Relaxed structures from a DFT study of these cases:
- the reaction C3H9Si* + H2 → C3H10Si + H* at a full inhibitor layer of (dimethylamino)trimethylsilane (bound by SiMe3(NMe2) + H* → SiC3H9* + C2H7N; 2.7 per nm²) on amorphous WO3 with 4.1 OH per nm² (a model of tungsten's native oxide)
- H2 adsorbed on a full inhibitor layer of (dimethylamino)trimethylsilane (bound by SiMe3(NMe2) + H* → SiC3H9* + C2H7N; 2.7 per nm²) on amorphous WO3 with 4.1 OH per nm² (a model of tungsten's native oxide)
- the reaction C3H9OSi* + H2 → C3H10OSi + H* at a full inhibitor layer of (dimethylamino)trimethylsilane (bound by SiMe3(NMe2) + H* → SiC3H9* + C2H7N; 2.7 per nm²) on amorphous WO3 with 4.1 OH per nm² (a model of tungsten's native oxide)

They can include metastable forms and reference structures, such as a clean host or a free molecule. Learned potentials proposed many of the starting structures, and made any amorphous part.

A slab (C12H40O75Si4W24), relaxed in r2SCAN+rVV10 with the first 41 atoms held:
155
Lattice="13 0 0 -6.5 11.2583 0 0 0 30" pbc="T T F"
O 9.265 6.312 6
O 4.03 7.802 6.834
O 5.083 1.396 6.901
O 6.802 7.093 6.995
W 8.525 6.497 7.505
O 9.619 2.319 7.848
W 5.19 7.299 7.954
O -4.59 11.031 8.09
O 8.461 4.839 8.161
O -3.351 7.589 8.39
W 5.209 1.922 8.495
O -0.436 8.037 8.541
O 4.078 3.421 8.591
O 6.772 2.964 8.651
O 0 2.267 8.779
O 4.562 5.848 8.786
O 1.914 5.646 9.039
W 8.707 3.062 9.056
O 5.324 8.605 9.173
O 6.236 0.538 9.312
O -2.498 9.727 9.434
O 3.776 1.086 9.534
O 7.17 6.813 9.628
W -1.751 8.041 9.59
W 3.143 4.679 9.686
W -3.952 10.958 9.659
O -5.116 9.355 10.006
O -2.032 6.262 10.066
O 8.383 1.628 10.191
O 9.856 3.882 10.182
O 2.038 3.284 10.321
W 0.402 2.379 10.408
O 1.269 0.734 10.642
W 6.707 8.163 10.662
O -0.513 4.042 10.75
W 7.045 0.512 11.014
O 11.819 1.503 11.228
O 2.555 7.682 11.188
O 1.342 10.29 11.179
O 3.686 5.254 11.291
O -0.996 8.367 11.286
O 5.706 9.843 11.393
W -1.95 4.919 11.467
O 5.276 7.296 11.621
O 5.375 0.148 11.738
O -3.506 10.38 11.775
O 9.204 5.714 11.98
W 11.595 0.006 12.229
O 7.735 7.913 12.207
W 3.58 7.056 12.375
O 7.244 1.654 12.503
O -1.018 6.087 12.453
O 3.225 1.681 12.574
O 3.435 11.043 12.677
O 10.586 3.745 12.813
W 3.888 0.155 12.917
O 0.565 2.821 12.896
W -0.764 8.147 13.188
W 8.735 6.782 13.332
O -2.723 7.686 13.299
O 0.998 8.79 13.274
O 2.286 6.049 13.42
O 3.606 8.489 13.542
O -1.406 9.671 13.735
O 12.501 0.115 13.761
O 4.553 5.87 14.038
O 7.166 5.957 13.996
O 5.297 0.951 14.19
O 6.092 3.533 14.224
W 6.79 1.939 14.33
W 2.279 9.742 14.354
O 7.942 0.049 14.471
O 8.626 2.805 14.456
O -3.689 10.919 14.506
W 0.721 3.212 14.585
O 2.623 3.415 14.606
O 9.608 5.456 14.551
W 10.122 3.737 14.791
O -0.504 7.224 14.779
O -0.993 3.949 14.866
O -4.622 8.108 14.928
W 2.934 5.255 15.029
H -0.058 6.362 14.954
O 10.838 1.765 15.177
O 4.022 10.417 15.328
O 1.053 4.971 15.422
W 5.97 5.521 15.382
O 0.433 1.744 15.58
W -4.527 9.75 15.61
W 11.791 0.366 15.677
O 1.82 9.016 15.81
O 6.799 10.324 15.972
H 3.721 1.627 16.113
O 4.384 4.626 16.065
O 6.795 1.862 16.245
O 2.767 6.62 16.242
O 5.939 6.988 16.246
H -0.8 10.21 16.247
H 7.126 3.585 16.549
O 9.93 3.864 16.617
O 7.07 4.567 16.554
H -2.169 6.815 16.731
O -3.673 9.673 17.086
H 8.799 0.99 17.236
C 4.034 1.664 17.157
H -3.866 6.783 17.227
C -0.516 10.56 17.243
Si 5.799 1.135 17.4
H 0.201 7.985 17.44
H 0.516 10.256 17.417
O 11.751 0.496 17.506
H 3.868 2.678 17.523
C -2.847 6.546 17.544
H 4.142 8.699 17.527
H 9.26 0.692 17.738
H 3.406 0.974 17.728
H 0.09 6.251 17.719
H -0.357 4.165 17.751
Si 2.422 6.998 17.847
Si 10.241 4.756 18.006
C 0.589 7.163 18.039
H -1.161 10.054 17.965
H 2.702 9.428 18.236
H 1.309 1.6 18.306
C 3.352 8.553 18.266
H -2.609 7.183 18.4
H 6.084 8.975 18.374
C -1.102 4.107 18.546
H 2.55 4.624 18.565
H 4.128 5.407 18.705
H -1.237 3.053 18.793
C 3.055 5.554 18.845
H -5.336 9.645 18.776
Si 12.451 0.141 19.011
H 7.981 4.7 18.991
C 6.605 9.659 19.041
C 6.363 1.728 19.073
H 6.349 2.818 19.135
H 0.327 7.342 19.087
C 0.867 1.325 19.267
H 7.366 1.382 19.326
C 8.965 4.332 19.284
H 3.813 8.482 19.254
H 8.895 3.253 19.437
H -0.707 4.617 19.428
H 5.675 1.349 19.834
H 0.581 2.245 19.776
H 1.646 0.835 19.856
H 2.87 5.722 19.91
H 6.512 9.266 20.059
H 3.755 10.953 20.061
C 11.071 0.4 20.232
H 10.663 1.412 20.172
H 9.23 4.789 20.242
H 11.437 0.249 21.25

A slab (C12H38O75Si4W24), relaxed in r2SCAN+rVV10 with the first 41 atoms held:
153
Lattice="13 0 0 -6.5 11.2583 0 0 0 30" pbc="T T F"
O 9.265 6.312 6
O 4.03 7.802 6.834
O 5.083 1.396 6.901
O 6.802 7.093 6.995
W 8.525 6.497 7.505
O 9.619 2.319 7.848
W 5.19 7.299 7.954
O -4.59 11.031 8.09
O 8.461 4.839 8.161
O -3.351 7.589 8.39
W 5.209 1.922 8.495
O -0.436 8.037 8.541
O 4.078 3.421 8.591
O 6.772 2.964 8.651
O 0 2.267 8.779
O 4.562 5.848 8.786
O 1.914 5.646 9.039
W 8.707 3.062 9.056
O 5.324 8.605 9.173
O 6.236 0.538 9.312
O -2.498 9.727 9.434
O 3.776 1.086 9.534
O 7.17 6.813 9.628
W -1.751 8.041 9.59
W 3.143 4.679 9.686
W -3.952 10.958 9.659
O -5.116 9.355 10.006
O -2.032 6.262 10.066
O 8.383 1.628 10.191
O 9.856 3.882 10.182
O 2.038 3.284 10.321
W 0.402 2.379 10.408
O 1.269 0.734 10.642
W 6.707 8.163 10.662
O -0.513 4.042 10.75
W 7.045 0.512 11.014
O 11.819 1.503 11.228
O 2.555 7.682 11.188
O 1.342 10.29 11.179
O 3.686 5.254 11.291
O -0.996 8.367 11.286
O 5.713 9.844 11.398
W -1.95 4.919 11.468
O 5.277 7.292 11.618
O 5.377 0.151 11.743
O -3.506 10.39 11.783
O 9.204 5.718 11.986
W 11.596 0.006 12.23
O 7.733 7.914 12.208
W 3.581 7.05 12.372
O 7.242 1.661 12.499
O -1.018 6.091 12.452
O 3.236 1.691 12.578
O 3.435 11.037 12.67
O 10.596 3.751 12.818
W 3.89 0.163 12.925
O 0.565 2.824 12.912
W -0.766 8.146 13.187
W 8.733 6.787 13.336
O -2.726 7.691 13.304
O 0.999 8.779 13.257
O 2.293 6.042 13.422
O 3.616 8.485 13.536
O -1.403 9.674 13.733
O 12.491 0.125 13.767
O 4.557 5.862 14.043
O 7.168 5.959 14.007
O 5.3 0.954 14.205
O 6.097 3.528 14.246
W 6.799 1.934 14.33
W 2.28 9.734 14.331
O 7.939 0.039 14.446
O 8.632 2.82 14.431
O -3.692 10.938 14.517
W 0.717 3.215 14.601
O 2.62 3.406 14.638
O 9.612 5.467 14.557
W 10.119 3.747 14.797
O -0.498 7.226 14.776
O -0.997 3.955 14.88
O -4.631 8.13 14.925
W 2.94 5.252 15.035
H -0.046 6.366 14.953
O 10.821 1.773 15.186
O 4.01 10.419 15.317
O 1.052 4.981 15.418
W 5.974 5.513 15.392
O 0.412 1.749 15.598
W -4.54 9.768 15.613
W 11.769 0.37 15.685
O 1.825 8.999 15.785
O 6.785 10.341 15.985
O 4.386 4.624 16.075
O 6.881 1.837 16.235
O 2.777 6.621 16.243
H -0.876 10.248 16.163
O 5.94 6.979 16.258
H 3.796 1.656 16.403
H 7.16 3.583 16.545
O 9.911 3.87 16.625
O 7.077 4.561 16.563
H -2.132 6.814 16.658
O -3.687 9.692 17.09
H -3.823 6.82 17.173
H 0.506 10.122 17.247
C -0.506 10.515 17.156
Si 5.973 1.08 17.435
C 4.235 1.735 17.401
H 0.179 7.942 17.417
O 11.687 0.488 17.514
C -2.804 6.573 17.483
H 4.098 8.763 17.507
H 4.179 2.781 17.708
H -0.359 4.138 17.739
H 0.118 6.21 17.706
Si 2.424 7.018 17.842
H -1.145 10.019 17.89
Si -2.748 4.794 17.989
C 0.587 7.137 18.025
H 3.634 1.131 18.086
H 1.37 1.43 18.248
C 3.314 8.6 18.248
H 2.643 9.459 18.216
H -2.548 7.224 18.323
H 6.044 8.955 18.357
C -1.106 4.113 18.536
H 2.615 4.657 18.593
H 4.168 5.488 18.725
H -1.271 3.067 18.798
H -5.377 9.619 18.767
C 3.091 5.605 18.861
Si 12.424 0.125 19.002
H 7.865 1.223 19.016
C 6.808 1.504 19.044
H 7.991 4.753 18.97
C 6.564 9.636 19.028
H 0.313 7.316 19.069
C 0.869 1.279 19.208
H 3.779 8.545 19.235
H 6.746 2.571 19.263
C 8.987 4.46 19.304
H -0.697 4.625 19.409
H 0.601 2.258 19.601
H 8.961 3.409 19.594
H 1.596 0.824 19.886
H 6.34 0.965 19.872
H 2.898 5.784 19.923
H 6.467 9.242 20.044
H 3.745 10.988 20.099
H 10.703 1.433 20.216
H 9.232 5.046 20.194
C 11.084 0.41 20.259
H 11.468 0.24 21.267

A slab (C9H30O74Si3W24), relaxed in r2SCAN+rVV10 with the first 41 atoms held:
140
Lattice="13 0 0 -6.5 11.2583 0 0 0 30" pbc="T T F"
O 9.265 6.312 6
O 4.03 7.802 6.834
O 5.083 1.396 6.901
O 6.802 7.093 6.995
W 8.525 6.497 7.505
O 9.619 2.319 7.848
W 5.19 7.299 7.954
O -4.59 11.031 8.09
O 8.461 4.839 8.161
O -3.351 7.589 8.39
W 5.209 1.922 8.495
O -0.436 8.037 8.541
O 4.078 3.421 8.591
O 6.772 2.964 8.651
O 0 2.267 8.779
O 4.562 5.848 8.786
O 1.914 5.646 9.039
W 8.707 3.062 9.056
O 5.324 8.605 9.173
O 6.236 0.538 9.312
O -2.498 9.727 9.434
O 3.776 1.086 9.534
O 7.17 6.813 9.628
W -1.751 8.041 9.59
W 3.143 4.679 9.686
W -3.952 10.958 9.659
O -5.116 9.355 10.006
O -2.032 6.262 10.066
O 8.383 1.628 10.191
O 9.856 3.882 10.182
O 2.038 3.284 10.321
W 0.402 2.379 10.408
O 1.269 0.734 10.642
W 6.707 8.163 10.662
O -0.513 4.042 10.75
W 7.045 0.512 11.014
O 11.819 1.503 11.228
O 2.555 7.682 11.188
O 1.342 10.29 11.179
O 3.686 5.254 11.291
O -0.996 8.367 11.286
O 5.693 9.844 11.336
W -1.941 4.929 11.448
O 5.291 7.298 11.631
O 5.376 0.157 11.748
O -3.504 10.367 11.771
O 9.228 5.7 12.054
O 7.762 7.916 12.205
W 5.11 11.248 12.215
W 3.579 7.052 12.377
O 7.259 1.641 12.526
O -1.02 6.083 12.457
O 3.216 1.662 12.586
O 10.633 3.666 12.739
O 3.454 11.019 12.668
W 3.875 0.136 12.929
O 0.586 2.852 12.864
W -0.761 8.134 13.202
O 0.996 8.785 13.254
O 2.299 6.058 13.423
W 8.705 6.806 13.361
O -2.722 7.658 13.383
O 3.613 8.485 13.543
O -1.412 9.661 13.731
O 6.072 11.254 13.721
O 4.571 5.853 14.045
O 7.184 5.92 14.006
O 5.275 0.922 14.212
O 6.083 3.494 14.241
W 2.275 9.727 14.347
W 6.77 1.895 14.352
O 7.938 0.036 14.461
O -3.727 10.904 14.51
O 8.603 2.837 14.551
W 0.718 3.248 14.557
O 2.63 3.428 14.613
W 10.134 3.735 14.656
O 9.614 5.427 14.665
O 10.878 1.735 14.82
O -0.973 4 14.835
O -0.466 7.226 14.782
O 8.281 8.146 14.908
W 2.955 5.26 15.042
H -0.017 6.369 14.995
O 3.994 10.425 15.321
O 1.08 5.011 15.415
W 5.982 5.464 15.406
O 0.427 1.758 15.509
W 11.758 0.403 15.58
W -4.603 9.775 15.63
O 1.797 8.985 15.789
O 4.399 4.591 16.078
O 6.747 10.402 16.068
H 3.738 1.469 16.329
O 6.815 1.8 16.251
O 2.848 6.621 16.267
O 5.958 6.934 16.259
H 10.249 3.538 16.38
H -0.763 10.166 16.383
H 7.184 3.545 16.551
O 7.105 4.522 16.562
O -3.716 9.657 17.078
O 11.54 0.832 17.336
C 4.129 1.647 17.334
C -0.446 10.524 17.366
Si 5.904 1.105 17.491
H 4.02 2.711 17.549
H 0.305 7.765 17.513
H 0.581 10.194 17.521
H 4.547 8.541 17.8
H -0.484 3.631 17.895
Si 2.63 7.016 17.894
H 3.044 9.475 17.861
H 3.522 1.075 18.042
H 1.036 2.723 17.989
H 0.365 6.089 18.067
H -1.085 10.041 18.11
C 0.801 7.082 18.202
C 3.552 8.593 18.25
C 0.096 2.932 18.504
H 2.925 4.666 18.648
H 4.465 5.534 18.684
Si 12.142 1.37 18.823
H -5.435 11.072 18.802
C 3.394 5.626 18.877
C 6.651 1.765 19.062
H 6.617 2.857 19.089
H 7.693 1.457 19.16
H 0.589 7.407 19.224
H 3.672 8.704 19.331
H 10.017 2.452 19.439
H 0.333 3.428 19.45
C 0.218 0.002 19.465
H 6.155 10.329 19.561
H 6.108 1.394 19.935
C 10.642 1.668 19.871
H 3.256 5.817 19.945
H 10.041 0.76 19.959
H 0.615 0.26 20.45
H 10.926 1.981 20.878
